Relaxed structures from a DFT study of MoO2I2 adsorbed on Mo(110)

They can include metastable forms and reference structures, such as a clean host or a free molecule. Learned potentials proposed many of the starting structures, and made any amorphous part.

A slab (I2Mo65O2), relaxed in rev-vdW-DF2 with the first 32 atoms held:
69
Lattice="10.9074 0 0 -3.6358 10.2836 0 0 0 22.5" pbc="T T F"
Mo 0 0 6
Mo 2.727 0 6
Mo 5.454 0 6
Mo 8.181 0 6
Mo -0.909 2.571 6
Mo 1.818 2.571 6
Mo 4.545 2.571 6
Mo 7.272 2.571 6
Mo -1.818 5.142 6
Mo 0.909 5.142 6
Mo 3.636 5.142 6
Mo 6.363 5.142 6
Mo -2.727 7.713 6
Mo 0 7.713 6
Mo 2.727 7.713 6
Mo 5.454 7.713 6
Mo 0.909 1.285 8.226
Mo 3.636 1.285 8.226
Mo 6.363 1.285 8.226
Mo 9.089 1.285 8.226
Mo 0 3.856 8.226
Mo 2.727 3.856 8.226
Mo 5.454 3.856 8.226
Mo 8.181 3.856 8.226
Mo -0.909 6.427 8.226
Mo 1.818 6.427 8.226
Mo 4.545 6.427 8.226
Mo 7.272 6.427 8.226
Mo -1.818 8.998 8.226
Mo 0.909 8.998 8.226
Mo 3.636 8.998 8.226
Mo 6.363 8.998 8.226
Mo 1.843 2.61 10.427
Mo 4.558 2.588 10.443
Mo 0.91 5.164 10.447
Mo 5.444 7.685 10.445
Mo 2.724 0.016 10.454
Mo 5.441 0.01 10.464
Mo 8.179 0.003 10.479
Mo -0.902 2.571 10.469
Mo 7.282 2.565 10.465
Mo -1.816 5.137 10.473
Mo 3.64 5.146 10.472
Mo 6.377 5.122 10.456
Mo -0.003 7.72 10.467
Mo 2.713 7.73 10.478
Mo 8.16 7.698 10.473
Mo 7.272 10.269 10.475
Mo 3.653 1.283 12.625
Mo 6.342 1.3 12.585
Mo 0.951 1.357 12.591
Mo 2.744 3.853 12.566
Mo 5.482 3.871 12.611
Mo 8.179 3.856 12.605
Mo -0.825 6.337 12.593
Mo 1.822 6.429 12.616
Mo 4.56 6.414 12.561
Mo 3.587 9.005 12.619
Mo 6.293 8.954 12.628
Mo 9.019 1.253 12.729
Mo -0.045 3.863 12.679
Mo 7.305 6.454 12.703
Mo -1.794 8.942 12.688
Mo 0.914 8.947 12.657
O 7.627 8.119 14.018
O 5.608 10.157 14.24
Mo -3.298 10.22 14.488
I -0.39 10.013 15.06
I 0.45 2.685 15.245

A slab (I2Mo65O2), relaxed in rev-vdW-DF2 with the first 32 atoms held:
69
Lattice="10.9074 0 0 -3.6358 10.2836 0 0 0 22.5" pbc="T T F"
Mo 0 0 6
Mo 2.727 0 6
Mo 5.454 0 6
Mo 8.181 0 6
Mo -0.909 2.571 6
Mo 1.818 2.571 6
Mo 4.545 2.571 6
Mo 7.272 2.571 6
Mo -1.818 5.142 6
Mo 0.909 5.142 6
Mo 3.636 5.142 6
Mo 6.363 5.142 6
Mo -2.727 7.713 6
Mo 0 7.713 6
Mo 2.727 7.713 6
Mo 5.454 7.713 6
Mo 0.909 1.285 8.226
Mo 3.636 1.285 8.226
Mo 6.363 1.285 8.226
Mo 9.089 1.285 8.226
Mo 0 3.856 8.226
Mo 2.727 3.856 8.226
Mo 5.454 3.856 8.226
Mo 8.181 3.856 8.226
Mo -0.909 6.427 8.226
Mo 1.818 6.427 8.226
Mo 4.545 6.427 8.226
Mo 7.272 6.427 8.226
Mo -1.818 8.998 8.226
Mo 0.909 8.998 8.226
Mo 3.636 8.998 8.226
Mo 6.363 8.998 8.226
Mo 2.75 0.033 10.434
Mo 5.472 0.017 10.438
Mo 1.827 2.595 10.438
Mo 6.342 5.113 10.425
Mo 0.015 0.001 10.463
Mo 7.298 2.544 10.463
Mo -0.9 2.562 10.482
Mo 4.548 2.576 10.469
Mo 9.079 5.117 10.456
Mo 0.899 5.157 10.487
Mo 3.602 5.159 10.464
Mo -2.726 7.714 10.475
Mo -0.004 7.728 10.463
Mo 2.716 7.718 10.484
Mo 5.434 7.695 10.457
Mo 4.562 10.279 10.487
Mo 5.441 3.839 12.534
Mo 7.215 6.345 12.535
Mo 0.915 1.275 12.643
Mo 3.635 1.284 12.569
Mo 6.374 1.297 12.625
Mo 0.082 3.809 12.591
Mo 2.734 3.872 12.626
Mo -1.785 9.046 12.626
Mo 0.895 9.002 12.643
Mo 3.567 9.06 12.591
Mo 9.054 1.316 12.651
Mo 8.234 3.858 12.693
Mo -0.934 6.396 12.716
Mo 1.858 6.404 12.654
Mo 4.531 6.48 12.695
Mo 6.342 8.965 12.72
O 8.486 5.56 14.017
O 6.058 7.284 14.019
Mo 8.124 7.619 14.482
I 0.062 0.012 15.122
I 0.012 7.753 15.119

A slab (I2Mo65O2), relaxed in rev-vdW-DF2 with the first 32 atoms held:
69
Lattice="10.9074 0 0 -3.6358 10.2836 0 0 0 22.5" pbc="T T F"
Mo 0 0 6
Mo 2.727 0 6
Mo 5.454 0 6
Mo 8.181 0 6
Mo -0.909 2.571 6
Mo 1.818 2.571 6
Mo 4.545 2.571 6
Mo 7.272 2.571 6
Mo -1.818 5.142 6
Mo 0.909 5.142 6
Mo 3.636 5.142 6
Mo 6.363 5.142 6
Mo -2.727 7.713 6
Mo 0 7.713 6
Mo 2.727 7.713 6
Mo 5.454 7.713 6
Mo 0.909 1.285 8.226
Mo 3.636 1.285 8.226
Mo 6.363 1.285 8.226
Mo 9.089 1.285 8.226
Mo 0 3.856 8.226
Mo 2.727 3.856 8.226
Mo 5.454 3.856 8.226
Mo 8.181 3.856 8.226
Mo -0.909 6.427 8.226
Mo 1.818 6.427 8.226
Mo 4.545 6.427 8.226
Mo 7.272 6.427 8.226
Mo -1.818 8.998 8.226
Mo 0.909 8.998 8.226
Mo 3.636 8.998 8.226
Mo 6.363 8.998 8.226
Mo 4.559 2.567 10.45
Mo 7.263 2.577 10.439
Mo 4.511 10.231 10.412
Mo 1.805 10.266 10.444
Mo 2.716 0.001 10.481
Mo 10.895 0.011 10.489
Mo -0.879 2.605 10.451
Mo 1.822 2.6 10.458
Mo 3.65 5.141 10.482
Mo 6.379 5.137 10.461
Mo -1.799 5.157 10.451
Mo 0.906 5.161 10.472
Mo -0.006 7.715 10.455
Mo 2.707 7.697 10.465
Mo 5.447 7.701 10.462
Mo 8.169 7.731 10.494
Mo 8.988 1.239 12.505
Mo 3.673 1.304 12.595
Mo 6.309 1.335 12.643
Mo 2.764 3.866 12.577
Mo 5.427 3.88 12.627
Mo 8.163 3.87 12.641
Mo -0.91 6.414 12.612
Mo 1.779 6.423 12.586
Mo 4.572 6.439 12.59
Mo 7.276 6.409 12.604
Mo 0.892 8.997 12.613
Mo 3.599 9.003 12.617
Mo 1.067 1.345 12.725
Mo -0.053 3.815 12.736
Mo 6.403 8.941 12.736
Mo -1.74 8.968 12.67
O -3.016 9.932 13.999
O 0.372 2.559 14.326
Mo 10.029 1 14.533
I 7.561 2.504 15.117
I 4.9 8.873 15.204

A slab (I2Mo65O2), relaxed in rev-vdW-DF2 with the first 32 atoms held:
69
Lattice="10.9074 0 0 -3.6358 10.2836 0 0 0 22.5" pbc="T T F"
Mo 0 0 6
Mo 2.727 0 6
Mo 5.454 0 6
Mo 8.181 0 6
Mo -0.909 2.571 6
Mo 1.818 2.571 6
Mo 4.545 2.571 6
Mo 7.272 2.571 6
Mo -1.818 5.142 6
Mo 0.909 5.142 6
Mo 3.636 5.142 6
Mo 6.363 5.142 6
Mo -2.727 7.713 6
Mo 0 7.713 6
Mo 2.727 7.713 6
Mo 5.454 7.713 6
Mo 0.909 1.285 8.226
Mo 3.636 1.285 8.226
Mo 6.363 1.285 8.226
Mo 9.089 1.285 8.226
Mo 0 3.856 8.226
Mo 2.727 3.856 8.226
Mo 5.454 3.856 8.226
Mo 8.181 3.856 8.226
Mo -0.909 6.427 8.226
Mo 1.818 6.427 8.226
Mo 4.545 6.427 8.226
Mo 7.272 6.427 8.226
Mo -1.818 8.998 8.226
Mo 0.909 8.998 8.226
Mo 3.636 8.998 8.226
Mo 6.363 8.998 8.226
Mo 5.45 0.02 10.444
Mo 8.213 0.017 10.432
Mo 7.289 2.588 10.431
Mo 0.905 5.106 10.432
Mo 9.079 5.12 10.431
Mo -0.021 7.711 10.443
Mo 2.728 0 10.486
Mo 1.845 2.547 10.468
Mo -0.888 2.556 10.464
Mo 4.54 2.562 10.488
Mo 3.632 5.136 10.5
Mo 6.355 5.147 10.464
Mo -2.72 7.72 10.487
Mo 2.723 7.715 10.462
Mo 5.457 7.718 10.499
Mo -3.605 10.266 10.47
Mo 0.937 1.269 12.635
Mo 6.421 1.288 12.616
Mo 9.112 1.271 12.559
Mo 0.023 3.841 12.558
Mo 8.219 3.83 12.596
Mo 5.53 3.856 12.592
Mo -0.893 6.374 12.615
Mo 1.755 6.439 12.57
Mo 7.295 6.358 12.591
Mo 3.605 9.051 12.57
Mo 3.611 1.362 12.665
Mo 2.804 3.927 12.736
Mo 6.327 8.903 12.732
Mo -1.896 8.999 12.666
Mo 0.906 9 12.66
Mo 4.673 6.339 12.795
O 3.08 5.72 14.044
O 4.712 8.037 14.051
Mo 2.567 7.825 14.481
I 5.461 0.324 15.072
I -0.315 7.612 15.067

A slab (I2Mo65O2), relaxed in rev-vdW-DF2 with the first 32 atoms held:
69
Lattice="10.9074 0 0 -3.6358 10.2836 0 0 0 22.5" pbc="T T F"
Mo 0 0 6
Mo 2.727 0 6
Mo 5.454 0 6
Mo 8.181 0 6
Mo -0.909 2.571 6
Mo 1.818 2.571 6
Mo 4.545 2.571 6
Mo 7.272 2.571 6
Mo -1.818 5.142 6
Mo 0.909 5.142 6
Mo 3.636 5.142 6
Mo 6.363 5.142 6
Mo -2.727 7.713 6
Mo 0 7.713 6
Mo 2.727 7.713 6
Mo 5.454 7.713 6
Mo 0.909 1.285 8.226
Mo 3.636 1.285 8.226
Mo 6.363 1.285 8.226
Mo 9.089 1.285 8.226
Mo 0 3.856 8.226
Mo 2.727 3.856 8.226
Mo 5.454 3.856 8.226
Mo 8.181 3.856 8.226
Mo -0.909 6.427 8.226
Mo 1.818 6.427 8.226
Mo 4.545 6.427 8.226
Mo 7.272 6.427 8.226
Mo -1.818 8.998 8.226
Mo 0.909 8.998 8.226
Mo 3.636 8.998 8.226
Mo 6.363 8.998 8.226
Mo 6.396 5.164 10.449
Mo -0.912 10.257 10.442
Mo 1.787 10.251 10.433
Mo 0.005 0.003 10.451
Mo -0.906 2.573 10.476
Mo 1.838 2.559 10.486
Mo 4.537 2.55 10.456
Mo 7.28 2.6 10.464
Mo 0.906 5.135 10.467
Mo 3.615 5.14 10.459
Mo -1.819 5.151 10.483
Mo -0.024 7.696 10.469
Mo 2.718 7.711 10.468
Mo 5.456 7.723 10.47
Mo 8.174 7.725 10.457
Mo 4.556 10.276 10.454
Mo 6.444 1.238 12.566
Mo 9.199 1.237 12.627
Mo 0.979 1.272 12.595
Mo 0.007 3.834 12.618
Mo 5.36 4.001 12.603
Mo -0.929 6.421 12.581
Mo 1.821 6.397 12.618
Mo 4.446 6.518 12.605
Mo -1.815 9.025 12.612
Mo 6.38 8.963 12.617
Mo 0.874 9.058 12.604
Mo 3.668 1.381 12.714
Mo 8.143 3.814 12.745
Mo 2.704 3.935 12.682
Mo 7.213 6.4 12.684
Mo 3.667 8.974 12.672
O 4.152 2.952 14.026
O 6.744 4.676 14.045
Mo 6.283 2.607 14.502
I 2.297 9.935 15.031
I 9.015 2.528 15.203
